Relaxed structures from a DFT study of the aqueous equilibrium HCl ⇌ Cl⁻ + H⁺

They can include metastable forms and fragments. Learned potentials proposed many of the starting structures.

A dissolved species (1 Cl and 1 H atoms, singlet), relaxed in B3LYP-D4 in a continuum of water:
2
pbc="F F F"
Cl 0.363 -0.515 -0.148
H -0.363 0.515 0.148

A dissolved species with 12 outer waters (1 Cl, 25 H and 12 O atoms, singlet), relaxed in B3LYP-D4 in a continuum of water:
38
pbc="F F F"
Cl 0.23 4.022 2.096
H 0.018 2.85 2.829
O 1.518 -2.425 -2.472
H 1.546 -2.539 -1.484
H 1.348 -3.31 -2.827
O -0.184 2.993 -2.001
H -0.898 3.592 -1.738
H -0.163 2.292 -1.303
O 1.544 -2.532 0.241
H 1.848 -1.618 0.443
H 0.602 -2.56 0.541
O -0.158 1.588 3.554
H -0.628 1.722 4.393
H -0.732 0.989 2.987
O -1.505 0.066 1.86
H -1.071 0.392 1.021
H -2.44 0.311 1.785
O 2.438 0.587 3.373
H 3.051 1.292 3.631
H 1.542 0.954 3.546
O -0.762 1.322 -4.123
H -1.638 1.525 -4.482
H -0.608 1.998 -3.417
O -1.103 -2.619 1.055
H -1.634 -2.645 0.224
H -1.278 -1.726 1.422
O -0.131 0.842 -0.298
H 0.781 0.633 0.021
H -0.315 0.187 -1.02
O -0.692 -0.82 -2.386
H -0.738 -0.146 -3.105
H 0.11 -1.376 -2.547
O 2.323 0.111 0.701
H 3.135 0.415 0.267
H 2.433 0.319 1.666
O -2.488 -2.588 -1.36
H -3.369 -2.193 -1.284
H -1.934 -1.903 -1.811

A dissolved species with 12 outer waters (1 Cl, 24 H and 12 O atoms, charge -1, singlet), relaxed in B3LYP-D4 in a continuum of water:
37
pbc="F F F"
Cl 1.097 -2.63 -0.907
O 1.748 0.233 -2.264
H 0.891 0.707 -2.131
H 1.575 -0.669 -1.917
O 1.595 -1.048 3.27
H 0.997 -0.282 3.121
H 2.221 -1.031 2.506
O -1.966 -1.014 1.938
H -1.426 -0.246 2.236
H -1.36 -1.783 2.059
O -2.667 1.993 -3.387
H -3.047 1.099 -3.193
H -3.329 2.623 -3.064
O 0.677 2.473 0.633
H 1.584 2.163 0.416
H 0.144 2.206 -0.153
O -0.227 1.019 2.719
H -0.462 1.638 3.427
H 0.101 1.582 1.964
O 3.211 -1.169 1.035
H 3.272 -0.268 0.645
H 2.605 -1.649 0.43
O -0.011 -2.995 2.127
H 0.314 -2.969 1.202
H 0.589 -2.369 2.603
O -0.637 1.446 -1.566
H -1.298 1.782 -2.215
H -1.029 0.6 -1.233
O -3.434 -0.577 -2.773
H -4.331 -0.701 -2.429
H -2.834 -0.791 -2.017
O 3.103 1.325 -0.193
H 2.695 0.964 -1.026
H 3.885 1.825 -0.472
O -1.614 -0.974 -0.757
H -0.818 -1.545 -0.848
H -1.814 -0.967 0.216

A dissolved species with 12 outer waters (1 Cl, 24 H and 12 O atoms, charge -1, singlet), relaxed in B3LYP-D4 in a continuum of water:
37
pbc="F F F"
Cl 1.404 1.86 0.564
O 2.909 -0.95 0.443
H 2.465 -0.074 0.501
H 2.731 -1.263 -0.479
O 0.269 0.093 -1.821
H 0.613 0.66 -1.095
H -0.389 0.655 -2.293
O -1.77 1.738 -2.696
H -1.586 2.42 -1.996
H -1.872 2.223 -3.529
O -1.255 3.322 -0.558
H -0.403 2.961 -0.232
H -1.921 2.943 0.061
O -0.944 0.826 2.469
H -0.973 -0.156 2.321
H -0.185 1.134 1.927
O -1.629 -1.631 -0.707
H -2.4 -1.021 -0.788
H -0.889 -1.096 -1.077
O -1.048 -1.855 1.973
H -0.115 -2.17 2.03
H -1.253 -1.82 1.005
O -3.595 0.32 -1.053
H -3.085 0.799 -1.741
H -3.476 0.875 -0.249
O -2.989 1.944 1.13
H -3.618 2.352 1.743
H -2.285 1.517 1.694
O 1.612 -2.616 2.193
H 1.787 -3.523 1.901
H 2.1 -2.041 1.55
O 2.286 -1.713 -2.142
H 1.897 -2.601 -2.168
H 1.517 -1.097 -2.187
O 5.611 -0.718 0.982
H 4.648 -0.816 0.791
H 5.83 -1.483 1.534

A dissolved species with 12 outer waters (1 Cl, 24 H and 12 O atoms, charge -1, singlet), relaxed in B3LYP-D4 in a continuum of water:
37
pbc="F F F"
Cl -0.063 2.653 -0.858
O 3.734 -0.654 -1.787
H 3.466 0.253 -1.511
H 3.002 -0.967 -2.369
O -0.119 -0.463 -1.447
H -0.111 0.517 -1.353
H -1.042 -0.736 -1.215
O -1.428 -1.988 1.891
H -0.478 -1.869 1.636
H -1.483 -2.843 2.343
O 1.562 -1.479 -3.329
H 1.467 -2.443 -3.339
H 0.872 -1.159 -2.696
O 1.004 -1.212 0.956
H 1.902 -1.608 0.838
H 0.69 -0.983 0.047
O -2.617 -1.116 -0.508
H -2.8 -0.185 -0.241
H -2.298 -1.536 0.321
O -1.831 0.65 2.811
H -0.911 0.956 2.624
H -1.789 -0.313 2.621
O 3.55 -2.123 0.487
H 3.665 -1.626 -0.367
H 3.615 -3.06 0.246
O 3.036 1.896 -0.931
H 2.081 2.13 -0.941
H 3.46 2.576 -1.476
O -2.807 1.528 0.401
H -2.007 1.926 -0.006
H -2.513 1.263 1.311
O 0.73 1.345 1.983
H 0.509 1.831 1.161
H 0.932 0.432 1.664
O -5 3.198 0.393
H -4.219 2.594 0.398
H -5.759 2.615 0.243
